Relaxed structures: Au(111) on W-ended WC(0001) (tungsten carbide structure)

The metal film is strained to fit the substrate, and the learned potential PET-MAD placed it. DFT then relaxed the substrate's upper half and the film's two nearest planes, with the rest of the film rigid.

The strained film alone (28 Au atoms), relaxed in r2SCAN+rVV10:
28
Lattice="-7.2667 2.5173 0 -5.8134 -5.0345 0 0 0 27.4359" pbc="T T F"
Au -7.25 -4.141 14.416
Au -11.611 -1.713 14.45
Au -5.75 -1.679 14.54
Au -7.314 0.861 14.489
Au -8.682 -1.649 14.641
Au -2.908 -1.646 14.566
Au -4.376 0.86 14.6
Au -4.177 -0.713 17.014
Au -9.101 0.03 17.038
Au -4.593 -3.532 17.08
Au -9.577 -2.852 17.063
Au -6.897 -1.799 17.06
Au -1.467 0.349 17.088
Au -6.398 1.125 17.065
Au -7.889 -3.104 19.402
Au -12.872 -2.384 19.402
Au -5.189 -2.025 19.402
Au -10.172 -1.306 19.402
Au -2.49 -0.946 19.402
Au -7.473 -0.227 19.402
Au -4.774 0.852 19.402
Au -6.228 -3.343 21.77
Au -11.211 -2.624 21.77
Au -3.529 -2.265 21.77
Au -8.511 -1.545 21.77
Au -5.812 -0.466 21.77
Au -3.113 0.612 21.77
Au -8.096 1.331 21.77

The substrate's slab alone (21 C and 21 W atoms), relaxed in r2SCAN+rVV10:
42
Lattice="-7.2667 2.5173 0 -5.8134 -5.0345 0 0 0 27.4359" pbc="T T F"
C -7.273 -4.195 5.5
C -11.633 -1.677 5.5
C -8.727 -1.677 5.5
C -5.82 -1.677 5.5
C -2.913 -1.677 5.5
C -7.273 0.84 5.5
C -4.367 0.84 5.5
W -10.177 -2.516 6.59
W -7.27 -2.516 6.59
W -4.363 -2.516 6.59
W -8.723 0.001 6.59
W -5.817 0.001 6.59
W -2.91 0.001 6.59
W -0.003 0.001 6.59
C -7.267 -4.196 8.089
C -11.627 -1.678 8.089
C -8.72 -1.678 8.089
C -5.813 -1.678 8.089
C -2.907 -1.678 8.089
C -7.267 0.839 8.089
C -4.36 0.839 8.089
W -10.175 -2.518 9.461
W -7.268 -2.518 9.461
W -4.362 -2.518 9.461
W -8.722 -0.001 9.461
W -5.815 -0.001 9.461
W -2.908 -0.001 9.461
W -0.002 -0.001 9.461
C -7.268 -4.196 10.905
C -11.628 -1.679 10.905
C -8.721 -1.679 10.905
C -5.815 -1.679 10.905
C -2.908 -1.679 10.905
C -7.268 0.839 10.905
C -4.361 0.839 10.905
W -10.175 -2.519 12.26
W -7.269 -2.519 12.26
W -4.362 -2.519 12.26
W -8.722 -0.002 12.26
W -5.815 -0.001 12.26
W -2.909 -0.001 12.26
W -0.002 -0.001 12.26

The strained film alone (28 Au atoms), relaxed in r2SCAN+rVV10:
28
Lattice="-7.2667 2.5173 0 -5.8134 -5.0345 0 0 0 27.4359" pbc="T T F"
Au -6.832 -3.437 14.599
Au -11.815 -2.718 14.599
Au -4.133 -2.358 14.599
Au -9.116 -1.639 14.599
Au -6.417 -0.56 14.599
Au -3.718 0.519 14.599
Au -8.701 1.238 14.599
Au -5.173 -3.681 16.993
Au -10.156 -2.962 16.993
Au -7.457 -1.883 16.993
Au -4.758 -0.804 16.993
Au -9.741 -0.085 16.993
Au -2.059 0.275 16.993
Au -7.042 0.994 16.993
Au -8.491 -3.217 19.32
Au -5.792 -2.138 19.32
Au -10.775 -1.419 19.32
Au -3.093 -1.059 19.32
Au -8.076 -0.34 19.32
Au -0.394 0.02 19.32
Au -5.377 0.739 19.32
Au -6.83 -3.456 21.688
Au -11.813 -2.737 21.688
Au -4.131 -2.377 21.688
Au -9.114 -1.658 21.688
Au -6.415 -0.579 21.688
Au -3.716 0.499 21.688
Au -8.699 1.219 21.688
